Relaxed point defects in Sr2La2O5 (Cmce)

Each is one defect in a periodic cell, named by the atoms that it adds and removes. Nearby atoms may have rearranged, and its site needn't be the most stable one. Unless it was free, the lattice is the bulk crystal's, which may come from another functional.

One interstitial Al atom (AlLa12O30Sr12, charge +3), loosely relaxed in r2SCAN:
55
Lattice="0 -6.8212 6.8575 6.1382 3.4106 6.8575 -6.1382 3.4106 6.8575" pbc="T T T"
La 0.031 -1.144 2.255
O 1.707 1.069 2.445
O -1.804 -1.223 4.545
O 1.466 -1.019 4.484
La -0.008 1.202 4.554
La -0.076 -2.261 5.658
O -1.649 2.24 5.812
O 1.477 2.338 5.923
Sr 2.437 -0.112 6.826
Sr -2.591 0.101 6.826
Sr 3.651 3.021 6.757
O -0.136 -0.172 6.905
O -6.029 3.329 6.917
Sr -3.526 3.379 6.913
O 1.631 -2.356 7.94
O 4.561 0.987 7.901
La 0.458 -4.528 7.984
O -4.563 1.013 8.007
La -0.09 2.224 7.965
O -1.834 -2.93 8.11
O -1.553 -5.661 9.137
O 1.54 1.08 9.137
La -0.028 -1.195 9.154
O -1.638 1.076 9.221
Sr 3.581 0.023 10.018
O 0.028 3.474 10.121
O 0.066 -3.402 10.348
Sr 2.616 -3.31 10.328
Sr -3.649 0.065 10.34
Sr 2.518 3.442 10.282
Sr -2.506 3.464 10.345
O 6.042 0.002 10.424
Sr -2.602 -3.215 10.537
O 1.611 -1.003 11.196
O -1.525 -1.03 11.307
La -0.131 1.216 11.309
La 0.095 -2.195 12.543
O -1.682 2.324 12.553
O 1.492 2.538 12.558
La 0.065 4.538 12.553
O -4.464 -1.147 12.71
O 4.438 -1.376 13.114
Sr 2.439 0.387 13.119
O 0.105 0.087 13.645
Sr -2.419 0.026 13.682
O -1.411 -2.288 14.602
O 2.143 -1.82 14.767
Al 3.794 -1.233 14.788
La 0.042 2.296 14.887
La 0.095 -1.057 15.948
O -1.527 1.028 16.08
O 1.517 1.221 16.291
O -1.602 -1.078 18.213
O 1.553 -1.041 18.168
La -0.001 1.113 18.347

One interstitial Al atom (AlLa12O30Sr12, charge +1), loosely relaxed in r2SCAN:
55
Lattice="0 -6.8212 6.8575 6.1382 3.4106 6.8575 -6.1382 3.4106 6.8575" pbc="T T T"
O -1.756 0.739 2.228
La -0.047 -1.152 2.277
O 1.53 1.13 2.344
O -0.048 -3.315 3.442
O 1.523 -0.962 4.442
O -1.687 -1.123 4.583
La -0.046 1.191 4.577
O 1.562 2.41 5.649
La -0.018 -2.216 5.709
O -1.583 2.427 5.871
Sr 3.686 3.131 6.606
Sr 2.508 -0.08 6.836
O 0.039 0.124 6.82
Sr -2.502 0.135 6.893
Sr -3.62 3.445 6.992
O -1.51 -2.092 7.706
O 4.561 0.998 7.825
O 1.61 -2.309 7.91
O -4.537 1.136 7.94
La -0.029 -4.503 7.952
La -0.014 2.267 8.012
La -0.01 -1.114 9.121
O 1.556 1 9.278
O -1.604 1.102 9.253
Sr 3.626 -0.142 10.144
O -0.153 -3.42 10.201
Sr 2.487 -3.422 10.209
O -0.041 3.389 10.319
Sr -2.556 3.486 10.305
Sr -3.633 0.174 10.351
Sr 2.432 3.088 10.439
Sr -2.633 -3.048 10.639
O 1.652 -1.168 11.297
O -1.516 -0.946 11.43
La -0.136 1.131 11.432
La 0.113 -2.236 12.597
O -1.695 2.21 12.644
La 0.083 4.54 12.568
O -4.494 -1.099 12.718
O 4.597 -1.058 12.671
O 1.508 2.459 12.7
Sr 2.691 0.361 13.34
Sr -2.481 -0.019 13.761
O 0.193 -0.046 13.79
O -1.541 -2.293 14.816
O 1.735 -2.697 14.9
La 0.087 2.286 14.888
Al 3.049 -1.655 15.42
La -0.01 -1.107 16.054
O -1.544 1.04 16.083
O 1.579 1.374 16.33
O -1.589 -1.117 18.116
O 1.583 -1.076 18.171
La 0.042 1.187 18.301
O 0.012 -0.005 20.549

One interstitial Al atom (AlLa12O30Sr12, charge -1), loosely relaxed in r2SCAN:
55
Lattice="0 -6.8212 6.8575 6.1382 3.4106 6.8575 -6.1382 3.4106 6.8575" pbc="T T T"
La -0.034 -1.122 2.281
O 1.522 1.102 2.347
O -1.722 0.713 2.434
O 0.015 -3.268 3.322
O 1.561 -0.967 4.447
O -1.694 -1.153 4.643
La -0.078 1.157 4.554
O 1.577 2.356 5.538
La 0.014 -2.252 5.72
O -1.602 2.395 5.871
Sr 3.625 3.127 6.593
Sr 2.498 -0.08 6.825
O 0.032 0.123 6.841
Sr -2.51 0.115 6.894
O -1.525 -2.09 7.737
O 4.55 1.013 7.806
La -0.204 -4.558 7.94
O 1.655 -2.245 7.921
O -4.531 1.205 7.865
La -0.045 2.258 8.011
O 1.68 3.945 7.956
La 0 -1.136 9.135
O 1.527 0.978 9.309
O -1.613 1.12 9.308
Sr 2.474 -3.457 10.151
O -0.162 -3.419 10.205
Sr 3.661 -0.129 10.15
Sr -2.545 3.51 10.294
Sr -3.612 0.16 10.392
Sr 2.452 3.062 10.432
O -0.016 3.419 10.38
Sr -2.672 -3.146 10.615
O 1.683 -1.22 11.29
O -1.498 -0.968 11.436
La -0.113 1.124 11.456
O 4.7 -0.813 12.405
La 0.124 -2.281 12.589
La 0.06 4.579 12.6
O -4.492 -1.022 12.675
O -1.7 2.172 12.663
O 1.508 2.462 12.721
Sr 2.746 0.303 13.337
O 6.03 -3.317 13.748
Sr -3.672 -3.321 13.827
O 0.211 -0.067 13.772
Sr -2.458 -0.042 13.793
O -1.529 -2.339 14.803
La 0.107 2.291 14.883
Al 3.008 -1.739 15.412
La 0.113 -1.154 16.05
O -1.527 1.069 16.062
O 1.621 1.398 16.312
O -1.583 -1.089 18.109
La 0.034 1.183 18.25
O 1.495 -0.813 18.486

One interstitial Al atom (AlLa12O30Sr12, atomic moments summing to 0.5 μB), relaxed in r2SCAN:
55
Lattice="0 -6.8212 6.8575 6.1382 3.4106 6.8575 -6.1382 3.4106 6.8575" pbc="T T T"
La -0.045 -1.134 2.277
O 1.52 1.13 2.337
O -1.75 0.718 2.368
O -0.006 -3.282 3.35
O 1.539 -0.961 4.437
O -1.691 -1.134 4.627
La -0.066 1.165 4.564
O 1.565 2.375 5.589
La -0.001 -2.241 5.71
O -1.588 2.408 5.878
Sr 3.645 3.127 6.594
Sr 2.506 -0.089 6.823
O 0.038 0.121 6.842
Sr -2.505 0.118 6.903
O -1.513 -2.106 7.731
O 4.555 1.012 7.794
O 1.636 -2.276 7.917
O -4.534 1.19 7.884
La -0.138 -4.536 7.952
La -0.022 2.253 8.015
La 0.002 -1.132 9.132
O 1.547 0.989 9.309
O -1.605 1.115 9.289
Sr 3.654 -0.148 10.15
O -0.161 -3.427 10.201
Sr 2.479 -3.448 10.172
Sr -2.549 3.5 10.292
Sr -3.621 0.166 10.37
Sr 2.444 3.068 10.445
O -0.016 3.422 10.355
Sr -2.651 -3.105 10.62
O 1.673 -1.21 11.293
O -1.509 -0.965 11.431
La -0.123 1.121 11.444
O 4.672 -0.871 12.468
La 0.116 -2.265 12.588
La 0.063 4.566 12.588
O -4.499 -1.041 12.686
O -1.7 2.174 12.651
O 1.508 2.454 12.715
Sr 2.723 0.326 13.342
O 6.061 -3.324 13.736
Sr -3.658 -3.344 13.827
O 0.206 -0.069 13.784
Sr -2.471 -0.041 13.782
O 1.7 -2.805 14.84
O -1.531 -2.312 14.824
La 0.104 2.284 14.884
Al 3.022 -1.716 15.412
La 0.062 -1.133 16.053
O -1.524 1.045 16.068
O 1.61 1.38 16.313
O -1.592 -1.101 18.113
La 0.046 1.186 18.27
O 1.523 -0.886 18.41

One interstitial Al atom (AlLa12O30Sr12, charge +2, atomic moments summing to 0.5 μB), loosely relaxed in r2SCAN:
55
Lattice="0 -6.8212 6.8575 6.1382 3.4106 6.8575 -6.1382 3.4106 6.8575" pbc="T T T"
La -0.053 -1.149 2.274
O 1.46 1.102 2.364
O 1.577 -1.024 4.469
O -1.542 -0.997 4.558
La -0.085 1.191 4.616
La -0.007 -2.202 5.728
O 1.581 2.399 5.706
O -1.588 2.49 5.915
Sr 2.515 0.017 6.835
O 0.027 0.123 6.843
Sr -2.507 0.109 6.902
Sr -3.611 3.484 7.098
O -1.532 -2.127 7.756
O 4.61 1.064 7.756
O 1.544 -2.372 7.898
O -4.556 1.117 7.915
La -0.117 -4.466 8.013
La -0.024 2.29 8.032
O 4.341 4.155 9.046
La 0.012 -1.085 9.114
O 1.582 0.949 9.198
O -1.617 1.124 9.227
Sr 2.455 -3.465 10.215
O -0.181 -3.413 10.225
Sr 3.613 -0.195 10.19
O 6.083 0.079 10.291
Sr -3.647 0.161 10.299
O -0.028 3.355 10.31
Sr -2.56 3.464 10.344
Sr 2.459 2.861 10.493
Sr -2.582 -2.917 10.715
O 1.647 -1.168 11.314
O -1.498 -0.868 11.43
La -0.14 1.12 11.455
La 0.12 -2.218 12.624
O -4.412 -1.175 12.618
La 0.033 4.504 12.565
O 4.591 -1.029 12.689
O -1.611 2.354 12.66
O 1.563 2.374 12.73
Sr 3.678 -3.516 13.491
Sr 2.619 0.216 13.571
Sr -2.528 0.035 13.724
O 0.078 -0.001 13.788
O 1.722 -2.353 14.749
O -1.601 -2.264 14.853
La 0.064 2.284 14.879
Al 2.888 -1.692 15.882
La -0.124 -1.077 16.036
O -1.606 1.071 16.096
O 1.555 1.241 16.279
O 2.062 -1.502 17.445
O -1.539 -1.107 18.124
La 0.011 1.25 18.299
O 0.09 -0.062 20.379
